Relaxed structures from a DFT study of Sb on Se's site in free-standing monolayer InSe

They can include metastable forms and reference structures, such as a clean host or a free molecule. Learned potentials proposed many of the starting structures, and made any amorphous part.

A slab (In72SbSe71, charge +2, net moment 1 μB), relaxed in r2SCAN+rVV10:
144
Lattice="24.0428 0 0 -12.0214 20.8217 0 0 0 21" pbc="T T F"
Se 8.021 2.311 7.797
Se 12.028 2.311 7.784
Se 16.036 2.309 7.803
Se 6.006 5.78 7.815
Se 10.015 5.774 7.809
Se 14.038 5.774 7.813
Se 18.041 5.781 7.813
Se 0.004 9.242 7.845
Se -4 9.256 7.8
Se 4.008 9.26 7.799
Se 8.003 9.255 7.81
Se 12.026 9.257 7.843
Se 16.047 9.255 7.807
Se -6.004 12.726 7.781
Se -2.004 12.712 7.841
Se 2.015 12.715 7.834
Se 6.012 12.729 7.783
Se 10.015 12.741 7.812
Se 14.035 12.739 7.806
Se -8.007 16.197 7.796
Se -4.016 16.198 7.837
Se 4.027 16.2 7.832
Se 8.014 16.202 7.802
Se 12.025 16.205 7.813
Se -6.017 19.674 7.844
Se -2.004 19.679 7.83
Se 2.019 19.679 7.831
Se 6.026 19.675 7.846
Se 4.029 2.306 7.881
Se 20.032 2.311 7.928
Se -2.001 5.794 7.927
Se 2.008 5.804 7.89
Se 0.007 16.198 7.869
Se -10.001 19.657 7.898
Se 10.01 19.66 7.913
Se 0.01 2.315 8.101
In 8.015 0.018 9.103
In 12.029 0.019 9.089
In 16.039 0.016 9.111
In 6.063 3.482 9.111
In 10.03 3.454 9.076
In 14.024 3.453 9.078
In 17.98 3.494 9.124
In 8.015 6.94 9.075
In 12.025 6.919 9.062
In 16.037 6.943 9.078
In 4.047 6.979 9.113
In 19.992 6.98 9.121
In -5.996 10.427 9.077
In -2.01 10.394 9.107
In 2.019 10.4 9.106
In 6.002 10.429 9.077
In 10.001 10.425 9.062
In 14.051 10.426 9.062
In -7.992 13.885 9.075
In -4.022 13.872 9.087
In 0.008 13.862 9.089
In 4.029 13.877 9.089
In 7.998 13.888 9.077
In 12.028 13.887 9.076
In 10.012 17.298 9.12
In 14.041 17.3 9.114
In -6.026 17.352 9.103
In -2.017 17.368 9.088
In 2.032 17.368 9.091
In 6.03 17.353 9.11
In 2.098 3.519 9.166
In 21.986 3.506 9.197
In 0.013 6.97 9.171
In 12.033 20.737 9.18
In -7.988 20.816 9.161
In 7.992 20.804 9.179
In 8.022 0.016 11.89
In 12.027 0.018 11.875
In 16.029 0.013 11.899
In 6.111 3.487 11.892
In 10.042 3.456 11.86
In 14.005 3.455 11.863
In 17.923 3.499 11.903
In 8.025 6.946 11.864
In 12.024 6.923 11.855
In 4.076 7.019 11.895
In 16.023 6.951 11.869
In 19.958 7.025 11.9
In -6.007 10.44 11.862
In -2.013 10.403 11.896
In 2.021 10.409 11.894
In 6.011 10.439 11.862
In 10.003 10.423 11.854
In 14.047 10.425 11.854
In -7.988 13.872 11.86
In -4.022 13.873 11.875
In 0.007 13.865 11.882
In 4.028 13.878 11.876
In 7.992 13.873 11.863
In 12.027 13.874 11.866
In -6.022 17.346 11.891
In 6.024 17.346 11.897
In 9.989 17.251 11.9
In 14.062 17.253 11.894
In -2.015 17.367 11.881
In 2.028 17.366 11.882
In -7.988 20.816 11.943
In 2.226 3.596 11.996
In 21.829 3.593 12.043
In 0.013 6.972 11.951
In 12.027 20.574 12.018
In 7.99 20.804 11.958
Sb 0.012 2.316 12.995
Se 10.026 5.78 13.122
Se 14.022 5.78 13.122
Se 8.015 9.262 13.122
Se 12.026 9.257 13.074
Se 16.033 9.266 13.127
Se -2.007 12.73 13.138
Se 2.016 12.731 13.144
Se 10.015 12.725 13.121
Se 14.037 12.725 13.125
Se -4.004 16.19 13.137
Se 0.005 16.198 13.102
Se 4.011 16.189 13.149
Se -1.993 19.672 13.145
Se 4.15 2.315 13.216
Se 8.072 2.315 13.186
Se 12.022 2.316 13.167
Se 15.971 2.313 13.196
Se 19.886 2.314 13.219
Se 6.042 5.8 13.167
Se 18.002 5.806 13.184
Se -2.074 5.921 13.208
Se 2.079 5.903 13.217
Se -4.034 9.309 13.194
Se 0.005 9.291 13.191
Se 4.038 9.304 13.188
Se -6.01 12.726 13.168
Se 6.016 12.725 13.168
Se -7.982 16.147 13.188
Se 7.988 16.147 13.192
Se 12.027 16.162 13.175
Se -9.937 19.541 13.21
Se 9.951 19.541 13.216
Se 5.981 19.647 13.2
Se -5.978 19.652 13.182
Se 1.999 19.671 13.151

A slab (In72SbSe71, charge +2, net moment 1 μB), relaxed in r2SCAN+rVV10:
144
Lattice="24.0428 0 0 -12.0214 20.8217 0 0 0 21" pbc="T T F"
Se 8.012 2.309 7.804
Se 12.018 2.31 7.789
Se 16.023 2.308 7.802
Se 6.003 5.779 7.817
Se 10.008 5.771 7.814
Se 14.029 5.772 7.812
Se 18.035 5.779 7.815
Se -0.002 9.239 7.846
Se -4.007 9.255 7.804
Se 4.001 9.253 7.805
Se 7.998 9.25 7.818
Se 12.019 9.251 7.847
Se 16.039 9.25 7.813
Se -6.012 12.722 7.787
Se -2.012 12.709 7.839
Se 2.007 12.708 7.839
Se 6.005 12.722 7.788
Se 10.009 12.733 7.817
Se 14.028 12.733 7.814
Se -8.012 16.193 7.801
Se -4.023 16.193 7.837
Se 4.017 16.192 7.834
Se 8.006 16.192 7.801
Se 12.019 16.2 7.815
Se -6.024 19.67 7.845
Se -2.015 19.675 7.84
Se 2.008 19.674 7.836
Se 6.016 19.668 7.842
Se 4.016 2.307 7.917
Se 20.018 2.305 7.899
Se -2.007 5.797 7.907
Se 2.002 5.794 7.919
Se -0.002 16.192 7.874
Se -10.006 19.654 7.897
Se 10 19.653 7.892
Se -0.004 2.309 8.093
In 8.003 0.015 9.109
In 12.02 0.018 9.092
In 16.032 0.014 9.108
In 6.062 3.489 9.123
In 10.022 3.453 9.082
In 14.016 3.454 9.081
In 17.978 3.485 9.114
In 8.01 6.935 9.085
In 12.019 6.915 9.071
In 16.027 6.936 9.082
In 4.049 6.974 9.123
In 19.991 6.974 9.118
In -6.004 10.422 9.081
In -2.016 10.394 9.109
In 2.011 10.393 9.111
In 5.996 10.423 9.083
In 9.997 10.418 9.07
In 14.042 10.418 9.069
In -7.999 13.881 9.08
In -4.028 13.869 9.091
In -0.002 13.855 9.093
In 4.021 13.87 9.093
In 7.992 13.882 9.081
In 12.02 13.883 9.08
In -6.03 17.348 9.107
In 6.023 17.347 9.107
In 10.002 17.299 9.113
In 14.034 17.299 9.114
In -2.027 17.361 9.093
In 2.023 17.361 9.093
In 2.065 3.504 9.186
In 21.961 3.507 9.176
In -0.006 6.968 9.173
In 12.016 20.728 9.168
In -7.994 20.802 9.17
In 7.988 20.804 9.162
In 8.012 0.014 11.897
In 12.02 0.017 11.879
In 16.025 0.012 11.895
In 6.116 3.495 11.902
In 10.038 3.456 11.869
In 14.002 3.457 11.867
In 17.927 3.491 11.894
In 8.022 6.943 11.874
In 12.02 6.919 11.862
In 16.016 6.943 11.871
In 4.082 7.019 11.903
In 19.96 7.016 11.898
In -6.014 10.434 11.867
In -2.019 10.403 11.897
In 2.014 10.403 11.899
In 6.007 10.437 11.869
In 10 10.417 11.862
In 14.04 10.417 11.86
In -7.994 13.868 11.866
In -4.027 13.87 11.879
In -0.002 13.859 11.884
In 4.02 13.872 11.88
In 7.987 13.869 11.867
In 12.02 13.871 11.869
In -6.024 17.341 11.895
In 6.018 17.341 11.895
In 9.983 17.255 11.893
In 14.055 17.253 11.895
In -2.024 17.36 11.884
In 2.021 17.36 11.884
In -7.992 20.801 11.95
In 7.987 20.805 11.943
In 2.217 3.593 12.03
In 21.822 3.591 12.014
In -0.005 6.971 11.953
In 12.018 20.572 12.003
Sb -0.004 2.309 12.993
Se 10.022 5.777 13.134
Se 14.018 5.776 13.133
Se 8.01 9.26 13.131
Se 12.02 9.252 13.087
Se 16.028 9.259 13.132
Se -2.014 12.727 13.146
Se 2.009 12.726 13.148
Se 10.008 12.722 13.126
Se 14.03 12.721 13.128
Se -4.01 16.184 13.146
Se -0.001 16.193 13.105
Se 4.006 16.186 13.15
Se -2 19.668 13.146
Se 1.995 19.668 13.147
Se 4.154 2.308 13.211
Se 8.071 2.311 13.195
Se 12.02 2.314 13.172
Se 15.971 2.311 13.19
Se 19.888 2.309 13.209
Se 6.04 5.8 13.185
Se 18 5.797 13.176
Se -2.079 5.906 13.211
Se 2.074 5.912 13.213
Se -4.037 9.301 13.192
Se -0.003 9.288 13.195
Se 4.033 9.304 13.196
Se -6.016 12.721 13.171
Se 6.01 12.723 13.173
Se -7.989 16.146 13.189
Se 7.984 16.147 13.189
Se 12.018 16.162 13.171
Se -9.951 19.541 13.211
Se 9.943 19.542 13.209
Se -5.984 19.645 13.192
Se 5.98 19.647 13.188

A slab (In72SbSe71, charge +1), relaxed in r2SCAN+rVV10:
144
Lattice="24.0428 0 0 -12.0214 20.8217 0 0 0 21" pbc="T T F"
Se 8.015 2.305 7.812
Se 12.017 2.305 7.8
Se 16.017 2.304 7.813
Se 6.009 5.782 7.818
Se 10.014 5.78 7.799
Se 14.02 5.78 7.798
Se 18.026 5.783 7.819
Se -0.004 9.245 7.846
Se -4.009 9.259 7.814
Se 4 9.259 7.813
Se 8.009 9.253 7.8
Se 12.018 9.251 7.789
Se 16.025 9.252 7.799
Se -6.01 12.724 7.8
Se -2.006 12.719 7.817
Se 1.997 12.717 7.818
Se 6.001 12.724 7.801
Se 10.012 12.722 7.799
Se 14.022 12.722 7.799
Se -8.01 16.19 7.813
Se -4.013 16.194 7.816
Se -0.004 16.192 7.808
Se 4.004 16.194 7.817
Se 8.001 16.189 7.814
Se 12.018 16.19 7.82
Se -6.021 19.665 7.845
Se -2.012 19.662 7.817
Se 2.002 19.662 7.816
Se 6.011 19.664 7.845
Se 4.016 2.304 7.917
Se 20.014 2.302 7.899
Se -2.01 5.798 7.903
Se 2 5.796 7.918
Se -10.008 19.651 7.9
Se 9.997 19.651 7.898
Se -0.008 2.308 8.105
In 8.021 -0.001 9.105
In 16.012 -0.001 9.106
In 6.065 3.491 9.119
In 10.025 3.471 9.079
In 14.009 3.471 9.079
In 17.973 3.488 9.114
In 8.026 6.947 9.082
In 12.018 6.943 9.071
In 16.009 6.946 9.082
In 4.053 6.977 9.119
In 19.986 6.975 9.117
In -2.015 10.418 9.106
In 2.007 10.417 9.107
In 6.015 10.417 9.08
In 10.019 10.406 9.071
In 14.017 10.406 9.071
In 18.019 10.416 9.08
In -4.012 13.878 9.087
In -0.004 13.883 9.09
In 4.003 13.878 9.088
In 8.007 13.866 9.08
In 12.017 13.861 9.082
In 16.027 13.866 9.079
In -6.01 17.337 9.105
In -2.004 17.346 9.09
In 1.996 17.347 9.09
In 6.001 17.337 9.106
In 10.004 17.291 9.115
In 14.03 17.291 9.117
In -0.004 20.819 9.087
In 2.068 3.506 9.182
In 21.952 3.512 9.175
In -0.009 6.975 9.17
In 12.014 20.723 9.174
In -7.99 20.795 9.168
In 7.979 20.8 9.164
In 6.119 3.497 11.897
In 10.042 3.473 11.865
In 13.996 3.474 11.865
In 17.924 3.493 11.893
In 12.018 6.946 11.856
In -0.008 6.978 11.949
In 4.085 7.021 11.897
In 8.037 6.953 11.869
In 15.999 6.952 11.869
In 19.956 7.016 11.896
In -2.018 10.427 11.893
In 2.01 10.426 11.893
In 6.026 10.429 11.866
In 10.022 10.405 11.856
In 14.014 10.404 11.857
In 18.01 10.428 11.865
In 12.017 13.849 11.869
In -4.011 13.879 11.873
In -0.004 13.886 11.875
In 4.002 13.879 11.874
In 8.003 13.853 11.866
In 16.032 13.853 11.865
In 9.984 17.246 11.894
In 14.051 17.246 11.896
In -6.003 17.331 11.891
In -2.001 17.345 11.874
In 1.994 17.345 11.875
In 5.997 17.331 11.893
In -7.986 20.795 11.947
In -3.991 20.819 11.892
In -0.004 20.818 11.873
In 3.983 20.819 11.892
In 7.979 20.8 11.943
In 2.217 3.593 12.026
In 21.82 3.592 12.009
In 12.018 20.571 12.006
Sb -0.005 2.31 12.987
Se 10.028 5.784 13.142
Se 14.008 5.784 13.143
Se 8.02 9.262 13.143
Se 12.018 9.251 13.14
Se 16.015 9.261 13.143
Se 10.011 12.709 13.143
Se 14.024 12.709 13.143
Se 4.154 2.307 13.206
Se 8.074 2.306 13.179
Se 12.019 2.307 13.153
Se 15.965 2.307 13.176
Se 19.888 2.309 13.207
Se 6.045 5.803 13.176
Se 17.993 5.801 13.171
Se -2.08 5.905 13.211
Se 2.072 5.913 13.207
Se -4.038 9.306 13.177
Se -0.004 9.294 13.188
Se 4.031 9.309 13.18
Se -6.012 12.724 13.153
Se -2.007 12.737 13.158
Se 1.998 12.737 13.157
Se 6.004 12.725 13.154
Se -7.984 16.142 13.176
Se 7.977 16.143 13.177
Se -3.998 16.186 13.157
Se -0.004 16.192 13.156
Se 3.99 16.186 13.158
Se 12.017 16.152 13.171
Se -9.951 19.539 13.211
Se 9.941 19.54 13.208
Se -5.979 19.641 13.186
Se 5.973 19.643 13.184
Se -1.996 19.654 13.156
Se 1.988 19.654 13.157

A slab (In72SbSe71, charge +1, net moment 2 μB), relaxed in r2SCAN+rVV10:
144
Lattice="24.0428 0 0 -12.0214 20.8217 0 0 0 21" pbc="T T F"
Se 10.024 5.784 7.746
Se 8.018 9.259 7.745
Se 12.025 9.255 7.746
Se 10.016 12.724 7.749
Se 4.025 2.323 7.809
Se 8.029 2.309 7.76
Se 12.027 2.307 7.753
Se 16.021 2.302 7.767
Se 2.021 5.796 7.801
Se 6.022 5.791 7.756
Se 14.024 5.781 7.751
Se 18.028 5.785 7.803
Se -4.003 9.271 7.782
Se 0.004 9.258 7.795
Se 4.011 9.269 7.759
Se 16.032 9.259 7.757
Se -6.003 12.728 7.76
Se -2.001 12.727 7.776
Se 2.002 12.728 7.768
Se 6.008 12.732 7.751
Se 14.031 12.724 7.757
Se -7.999 16.189 7.78
Se -4.004 16.196 7.776
Se 0 16.195 7.768
Se 4.004 16.196 7.771
Se 8.001 16.193 7.764
Se 12.02 16.189 7.796
Se -6.007 19.667 7.798
Se -2.001 19.662 7.769
Se 2.004 19.662 7.772
Se 6.007 19.662 7.788
Se 10.01 19.668 7.849
Se 20.037 2.301 7.864
Se -1.993 5.784 7.91
Se -10.015 19.672 7.903
Se 0.038 2.329 7.959
In 12.022 0.001 9.044
In 6.056 3.491 9.046
In 10.033 3.476 9.029
In 14.014 3.473 9.035
In 12.02 6.944 9.025
In 4.045 6.969 9.045
In 8.031 6.95 9.027
In 15.999 6.955 9.04
In 6.023 10.421 9.027
In 10.021 10.408 9.024
In 14.021 10.408 9.03
In 18.02 10.425 9.043
In 4.009 13.88 9.043
In 8.011 13.871 9.033
In 12.019 13.851 9.038
In 16.034 13.864 9.043
In 1.999 17.348 9.049
In 4.055 0.023 9.097
In 8.035 0.007 9.055
In 2.093 3.525 9.137
In 17.987 3.469 9.062
In 22.022 3.461 9.131
In 0.052 6.974 9.098
In 20.002 6.982 9.068
In -1.998 10.427 9.063
In 2.02 10.426 9.054
In -4.005 13.883 9.051
In 0.004 13.887 9.05
In -5.996 17.346 9.063
In 6 17.34 9.059
In 9.996 17.314 9.059
In 14.04 17.3 9.066
In -1.997 17.352 9.05
In 3.994 20.815 9.06
In 7.976 20.79 9.113
In 12.002 20.799 9.136
In 8.037 0.007 11.841
In 12.018 0 11.83
In 6.096 3.497 11.829
In 10.043 3.479 11.814
In 13.998 3.475 11.821
In 17.934 3.475 11.845
In 12.018 6.947 11.811
In 4.071 7.003 11.828
In 8.039 6.955 11.812
In 15.985 6.961 11.825
In -2.002 10.431 11.849
In 2.021 10.429 11.84
In 6.03 10.428 11.813
In 10.021 10.405 11.81
In 14.017 10.406 11.816
In 18.012 10.433 11.829
In 12.017 13.836 11.823
In -4.005 13.883 11.837
In 0.003 13.888 11.835
In 4.007 13.878 11.829
In 8.005 13.855 11.818
In 16.037 13.853 11.828
In -5.995 17.341 11.849
In 1.995 17.346 11.834
In 5.993 17.332 11.846
In 9.975 17.265 11.842
In -1.997 17.351 11.835
In 3.983 20.813 11.847
In 4.047 0.021 11.881
In 2.15 3.562 11.937
In 0.046 6.971 11.88
In 19.971 7.013 11.856
In 14.052 17.259 11.853
In 7.968 20.786 11.89
In 21.923 3.493 11.957
In 11.976 20.698 11.958
Se 8.066 2.318 13.115
Se 12.019 2.312 13.108
Se 15.97 2.305 13.129
Se 19.913 2.303 13.135
Se 6.045 5.805 13.106
Se 10.028 5.788 13.093
Se 14.008 5.785 13.102
Se 17.994 5.797 13.095
Se -2.041 5.862 13.081
Se -4.026 9.304 13.127
Se 0.008 9.286 13.126
Se 4.037 9.298 13.114
Se 8.023 9.261 13.093
Se 12.02 9.253 13.094
Se 16.019 9.264 13.105
Se -6.006 12.727 13.119
Se -2.001 12.738 13.118
Se 2.005 12.735 13.115
Se 6.009 12.723 13.107
Se 10.01 12.709 13.1
Se 14.028 12.711 13.104
Se 7.979 16.147 13.127
Se -7.983 16.153 13.126
Se -3.995 16.191 13.118
Se -0.002 16.194 13.117
Se 3.991 16.184 13.115
Se 12.013 16.155 13.098
Se -9.971 19.588 13.087
Se 5.966 19.638 13.145
Se 9.946 19.555 13.149
Se -5.982 19.656 13.123
Se -1.995 19.661 13.115
Se 1.987 19.656 13.115
Se 4.138 2.33 13.151
Se 2.085 5.894 13.159
Sb 0.048 2.332 13.255

A slab (In72SbSe71, charge +1), relaxed in r2SCAN+rVV10:
144
Lattice="24.0428 0 0 -12.0214 20.8217 0 0 0 21" pbc="T T F"
Se -0.078 2.396 7.517
Se -9.916 19.632 7.497
Se 4.011 2.301 7.609
Se 8.005 2.314 7.636
Se 11.995 2.319 7.633
Se 15.984 2.324 7.611
Se 20.006 2.376 7.648
Se -2.032 5.793 7.648
Se 13.983 5.809 7.629
Se 17.99 5.842 7.592
Se -4.01 9.274 7.637
Se 16 9.296 7.626
Se -5.995 12.73 7.626
Se 14.009 12.751 7.644
Se -7.969 16.18 7.602
Se -3.959 16.18 7.631
Se 12.033 16.202 7.63
Se -5.944 19.644 7.595
Se -1.961 19.658 7.636
Se 9.993 19.733 7.585
Se 1.98 5.782 7.665
Se 5.982 5.79 7.67
Se 9.98 5.798 7.656
Se 4 9.235 7.709
Se 0.005 9.255 7.656
Se 7.989 9.263 7.69
Se 11.988 9.278 7.655
Se -1.975 12.718 7.654
Se 2.028 12.721 7.678
Se 6.017 12.726 7.709
Se 10.002 12.739 7.682
Se 0.039 16.19 7.657
Se 4.033 16.202 7.675
Se 8.01 16.206 7.691
Se 2.034 19.672 7.664
Se 6.03 19.694 7.663
In 0.092 0.048 8.625
In 1.961 3.429 8.825
In -9.963 17.353 8.845
In 10.038 17.43 8.796
In 12.043 0.013 8.923
In 16.037 0.038 8.935
In 20.022 0.077 8.919
In 6.004 3.465 8.912
In 10.001 3.478 8.919
In 13.99 3.493 8.9
In 17.958 3.537 8.863
In -0.035 6.948 8.927
In 11.987 6.957 8.923
In 15.987 6.979 8.891
In 19.997 6.96 8.901
In -2.002 10.407 8.931
In 14.001 10.431 8.917
In 18.022 10.421 8.907
In -7.996 13.875 8.899
In -3.986 13.871 8.915
In 0.018 13.88 8.941
In 12.016 13.887 8.932
In -5.963 17.338 8.887
In -1.969 17.348 8.92
In 2.022 17.361 8.944
In -7.947 20.797 8.851
In -3.965 20.817 8.9
In 22.002 3.507 8.973
In 3.979 6.916 8.969
In 7.987 6.942 8.953
In 1.993 10.41 8.958
In 5.994 10.406 8.984
In 9.996 10.416 8.956
In 4.009 13.894 8.966
In 8.014 13.884 8.976
In 6.003 17.39 8.951
In 0.441 0.065 11.367
In 1.905 3.181 11.615
In 17.872 3.589 11.636
In 10.091 17.213 11.593
In -9.933 17.316 11.628
In -7.871 20.762 11.643
In 12.064 0.013 11.709
In 16.076 0.048 11.726
In 20.065 0.206 11.7
In 5.995 3.449 11.697
In 9.99 3.475 11.705
In 13.963 3.496 11.686
In -0.05 6.9 11.707
In 7.969 6.933 11.74
In 11.975 6.959 11.708
In 15.962 7 11.677
In 19.971 6.964 11.685
In -1.998 10.387 11.719
In 1.99 10.392 11.742
In 9.99 10.415 11.743
In 13.993 10.437 11.703
In 18.019 10.421 11.692
In -7.987 13.866 11.683
In -3.978 13.86 11.7
In 0.023 13.873 11.727
In 12.022 13.88 11.722
In -5.947 17.321 11.674
In -1.958 17.344 11.706
In 2.04 17.364 11.73
In 6.037 17.414 11.731
In -3.938 20.811 11.685
In 21.997 3.471 11.781
In 3.925 6.823 11.758
In 5.975 10.379 11.771
In 4.014 13.898 11.75
In 8.019 13.887 11.765
Se 3.984 2.236 12.936
Se 1.867 5.517 12.924
Se -7.971 16.183 12.95
Se -9.897 19.618 12.903
Se 7.994 2.294 12.974
Se 11.99 2.325 12.984
Se 15.963 2.363 12.978
Se 19.836 2.477 12.951
Se 5.97 5.736 13.014
Se -2.08 5.819 12.985
Se 9.985 5.783 12.993
Se 13.986 5.809 12.964
Se 17.95 5.856 12.969
Se -0.004 9.205 13.003
Se 3.96 9.168 13.013
Se 7.996 9.245 13.029
Se -4.031 9.265 12.977
Se 12.004 9.271 12.997
Se 15.997 9.298 12.974
Se -5.998 12.727 12.977
Se -1.983 12.705 12.989
Se 2.021 12.713 13.016
Se 6.014 12.729 13.03
Se 10.029 12.744 13.025
Se 14.031 12.759 12.983
Se -3.964 16.175 12.972
Se 0.039 16.193 12.997
Se 4.059 16.227 13.015
Se 8.093 16.289 12.995
Se 12.068 16.26 12.971
Se -5.922 19.625 12.966
Se -1.951 19.659 12.98
Se 2.059 19.687 12.988
Se 6.122 19.734 12.987
Se 10.368 20.412 12.97
Sb -0.361 1.943 13.503

A slab (In72SbSe71, net moment 1 μB), relaxed in r2SCAN+rVV10:
144
Lattice="24.0428 0 0 -12.0214 20.8217 0 0 0 21" pbc="T T F"
Se 12.02 9.253 7.749
Se 4.001 2.311 7.843
Se 8.013 2.308 7.774
Se 12.02 2.307 7.761
Se 16.026 2.308 7.773
Se 20.041 2.312 7.844
Se -2.001 5.777 7.845
Se 1.999 5.778 7.843
Se 6.005 5.78 7.782
Se 10.015 5.781 7.757
Se 14.025 5.781 7.757
Se 18.034 5.781 7.78
Se -0.001 9.238 7.809
Se -4.005 9.256 7.773
Se 4.002 9.256 7.774
Se 8.011 9.253 7.757
Se 16.029 9.253 7.758
Se -6.008 12.726 7.761
Se -2.003 12.72 7.778
Se 2 12.72 7.778
Se 6.005 12.726 7.761
Se 10.016 12.725 7.757
Se 14.024 12.725 7.757
Se -8.012 16.195 7.773
Se -4.01 16.197 7.778
Se -0.001 16.193 7.774
Se 4.008 16.197 7.779
Se 8.009 16.195 7.774
Se 12.021 16.198 7.781
Se -10.022 19.669 7.843
Se -6.025 19.672 7.809
Se -2.009 19.664 7.778
Se 2.006 19.664 7.778
Se 6.022 19.671 7.809
Se 10.019 19.669 7.843
Se -0.001 2.312 8.026
In 12.02 0 9.047
In 10.021 3.47 9.037
In 14.018 3.47 9.037
In 8.018 6.942 9.039
In 12.02 6.941 9.028
In 16.022 6.943 9.039
In 6.013 10.414 9.037
In 10.018 10.409 9.028
In 14.022 10.409 9.028
In 18.028 10.414 9.037
In -4.009 13.88 9.047
In 4.006 13.879 9.048
In 8.011 13.875 9.037
In 12.02 13.874 9.039
In 16.029 13.875 9.037
In 8.015 0.002 9.063
In 16.024 0.002 9.064
In 6.031 3.474 9.071
In 18.009 3.475 9.068
In -0.001 6.943 9.119
In 4.021 6.956 9.07
In 20.019 6.956 9.068
In -2.009 10.411 9.064
In 2.006 10.411 9.064
In -0.001 13.881 9.052
In -6.013 17.347 9.063
In -2.004 17.35 9.052
In 2.001 17.35 9.052
In 6.01 17.346 9.064
In 10.011 17.328 9.068
In 14.03 17.329 9.07
In -8.014 20.818 9.119
In 8.009 20.818 9.118
In 2.058 3.501 9.181
In 21.985 3.5 9.183
In 12.02 20.757 9.182
In 8.026 0 11.848
In 12.02 -0.001 11.833
In 16.015 0 11.849
In 10.035 3.473 11.821
In 14.005 3.472 11.821
In 17.964 3.479 11.849
In 8.027 6.948 11.823
In 12.02 6.944 11.813
In 16.013 6.948 11.824
In 19.993 6.993 11.849
In -2.012 10.42 11.849
In 2.01 10.42 11.849
In 6.021 10.424 11.821
In 10.021 10.408 11.812
In 14.019 10.408 11.813
In 18.019 10.425 11.821
In -4.008 13.88 11.833
In -0.001 13.884 11.836
In 4.006 13.88 11.833
In 8.007 13.863 11.822
In 12.02 13.864 11.824
In 16.033 13.863 11.821
In -6.007 17.338 11.848
In -2.001 17.348 11.836
In 1.999 17.348 11.836
In 6.005 17.339 11.849
In 9.993 17.29 11.849
In 6.074 3.479 11.852
In 0 6.95 11.904
In 4.046 6.991 11.851
In 14.048 17.289 11.851
In -8.004 20.815 11.904
In 8.003 20.814 11.903
In 2.125 3.54 11.988
In 21.912 3.541 11.991
In 12.021 20.68 11.989
Se 8.064 2.312 13.127
Se 12.02 2.312 13.108
Se 15.976 2.312 13.126
Se 6.037 5.799 13.118
Se 10.027 5.787 13.096
Se 14.013 5.786 13.096
Se 18.004 5.798 13.117
Se -4.033 9.298 13.127
Se -0.001 9.287 13.134
Se 4.031 9.298 13.127
Se 8.021 9.26 13.096
Se 12.02 9.253 13.092
Se 16.019 9.26 13.096
Se -6.011 12.724 13.108
Se -2.005 12.735 13.115
Se 2.002 12.735 13.115
Se 6.009 12.724 13.108
Se 10.015 12.712 13.096
Se 14.026 12.713 13.096
Se -7.989 16.15 13.126
Se -3.998 16.187 13.115
Se -0.001 16.194 13.115
Se 3.996 16.188 13.115
Se 7.988 16.15 13.126
Se 12.02 16.162 13.118
Se -5.982 19.646 13.134
Se 5.98 19.647 13.134
Se -1.994 19.658 13.115
Se 1.992 19.658 13.115
Se 4.132 2.309 13.179
Se 19.905 2.309 13.179
Se -2.066 5.896 13.179
Se 2.063 5.894 13.18
Se -9.952 19.556 13.179
Se 9.951 19.556 13.179
Sb -0.002 2.313 13.251
